Relaxed point defects in SiGe (P-3m1)

Each is one defect in a periodic cell, named by the atoms that it adds and removes. Nearby atoms may have rearranged, and its site needn't be the most stable one. Unless it was free, the lattice is the bulk crystal's, which may come from another functional.

One interstitial Si atom (Ge24Si25, charge +1, atomic moments summing to 0.4 μB), loosely relaxed in r2SCAN:
49
Lattice="7.8162 0 -6.4627 -3.9081 6.769 -6.4627 3.9081 6.769 6.4627" pbc="T T T"
Ge 5.782 7.856 -9.257
Ge 3.874 4.508 -9.246
Ge 1.881 7.841 -9.216
Si 3.869 4.487 -6.83
Si 1.934 7.826 -6.814
Si 5.812 7.89 -6.831
Si 3.842 2.238 -6.056
Si -1.986 5.6 -6.076
Si 1.921 5.593 -6.056
Si 5.804 5.633 -6.08
Si 0.004 8.985 -6.08
Si 3.855 8.987 -6.077
Si 7.766 9.019 -6.089
Si 5.806 12.37 -6.089
Si 7.699 2.194 -6.047
Si 7.678 2.187 -3.652
Ge -1.985 5.596 -3.672
Ge 5.81 5.649 -3.677
Ge 3.874 9.002 -3.665
Ge 7.752 9.036 -3.68
Ge 5.82 12.373 -3.678
Ge 3.857 2.235 -3.644
Ge 1.934 5.584 -3.645
Ge 0.059 8.948 -3.622
Ge 1.91 1.12 -2.765
Ge -0.031 4.487 -2.767
Ge 3.904 4.485 -2.773
Ge 7.737 4.466 -2.788
Ge 5.831 7.889 -2.772
Ge 9.697 7.974 -2.758
Ge 3.89 11.248 -2.778
Ge 0.011 11.278 -2.781
Ge 2.008 7.806 -2.738
Si -0.071 4.489 -0.354
Si 3.9 4.507 -0.36
Si 7.773 4.471 -0.363
Si 5.811 7.893 -0.36
Si 9.66 7.853 -0.372
Si -0.044 11.271 -0.367
Si 3.874 11.252 -0.365
Si 1.895 1.089 -0.35
Si 1.909 7.913 -0.345
Si 1.919 5.649 0.376
Si 5.844 5.64 0.386
Si 3.862 9.007 0.402
Ge 1.875 3.322 1.773
Ge 5.862 5.637 2.801
Ge 1.916 5.719 2.835
Ge 3.864 9.004 2.814

One interstitial Si atom (Ge24Si25, charge -1, atomic moments summing to 0.4 μB), loosely relaxed in r2SCAN:
49
Lattice="7.8162 0 -6.4627 -3.9081 6.769 -6.4627 3.9081 6.769 6.4627" pbc="T T T"
Ge 2.004 7.92 -9.253
Ge 3.94 4.531 -9.23
Ge 5.889 7.907 -9.243
Si 6.013 2.553 -7.213
Si 3.944 4.552 -6.827
Si 1.942 7.912 -6.838
Si 5.862 7.9 -6.833
Si 5.926 5.634 -6.075
Si -1.925 5.659 -6.079
Si 1.972 5.698 -6.092
Si 3.9 8.958 -6.073
Si 0.013 9.06 -6.08
Si 7.803 9.064 -6.116
Si 3.87 2.307 -6.046
Si 7.996 2.399 -6.037
Si 5.87 12.283 -6.035
Ge 3.961 2.267 -3.653
Ge -1.93 5.648 -3.655
Ge 5.894 5.65 -3.658
Ge 1.969 5.67 -3.68
Ge 0.017 9.043 -3.658
Ge 3.926 9.034 -3.663
Ge 7.783 9.075 -3.718
Ge 7.863 2.298 -3.641
Ge 5.888 12.431 -3.641
Ge 1.991 1.151 -2.798
Ge 0.039 4.535 -2.76
Ge 3.932 4.538 -2.795
Ge 1.987 7.924 -2.777
Ge 5.888 7.905 -2.782
Ge 9.749 7.975 -2.839
Ge 0.036 11.308 -2.793
Ge 3.941 11.3 -2.785
Ge 7.861 4.553 -2.745
Si 8.651 7.134 -0.759
Si 2.004 1.15 -0.381
Si 3.943 4.554 -0.373
Si 5.858 7.916 -0.383
Si 1.982 7.989 -0.36
Si 0.033 11.297 -0.389
Si 3.947 11.327 -0.369
Si 7.836 4.424 -0.338
Si 0.15 4.629 -0.341
Si 5.914 5.647 0.373
Si 2.058 5.762 0.391
Si 3.918 9.087 0.36
Ge 1.996 5.671 2.802
Ge 5.893 5.658 2.789
Ge 3.953 9.062 2.773

One interstitial Si atom (Ge24Si25, charge -3, atomic moments summing to 0.3 μB), loosely relaxed in r2SCAN:
49
Lattice="7.8162 0 -6.4627 -3.9081 6.769 -6.4627 3.9081 6.769 6.4627" pbc="T T T"
Si 3.838 6.696 -11.99
Ge 3.939 4.517 -9.266
Ge 1.954 7.891 -9.255
Ge 5.871 7.893 -9.263
Si 3.994 4.48 -6.848
Si 1.92 7.846 -6.828
Si 5.847 7.932 -6.835
Si 5.574 12.274 -6.163
Si 3.936 2.221 -6.078
Si 7.819 2.429 -6.144
Si -1.764 5.508 -6.123
Si 2.079 5.598 -6.079
Si 5.883 5.68 -6.089
Si -0.056 8.998 -6.071
Si 3.839 8.964 -6.104
Si 7.82 9.077 -6.066
Ge 7.821 2.248 -3.734
Ge 3.895 2.254 -3.651
Ge -1.905 5.634 -3.716
Ge 5.867 5.635 -3.675
Ge 1.999 5.661 -3.666
Ge 3.926 9.035 -3.685
Ge 5.882 12.419 -3.75
Ge 7.839 9.015 -3.64
Ge -0.002 9.065 -3.646
Ge 1.953 1.1 -2.758
Ge 3.917 4.513 -2.757
Ge 7.801 4.497 -2.802
Ge 0.056 4.553 -2.75
Ge 1.974 7.93 -2.774
Ge 5.875 7.887 -2.774
Ge 3.976 11.275 -2.763
Ge 9.798 7.907 -2.73
Ge -0.003 11.328 -2.73
Si 7.584 4.398 -0.413
Si 4.108 11.212 -0.355
Si 1.866 1.058 -0.339
Si 3.829 4.511 -0.334
Si 0.047 4.69 -0.34
Si 9.803 7.818 -0.314
Si 5.882 7.854 -0.337
Si 1.978 7.993 -0.347
Si -0.045 11.384 -0.313
Si 5.764 5.594 0.405
Si 1.963 5.758 0.421
Si 3.968 9.022 0.432
Ge 5.885 5.606 2.823
Ge 1.948 5.668 2.839
Ge 3.932 9.054 2.85
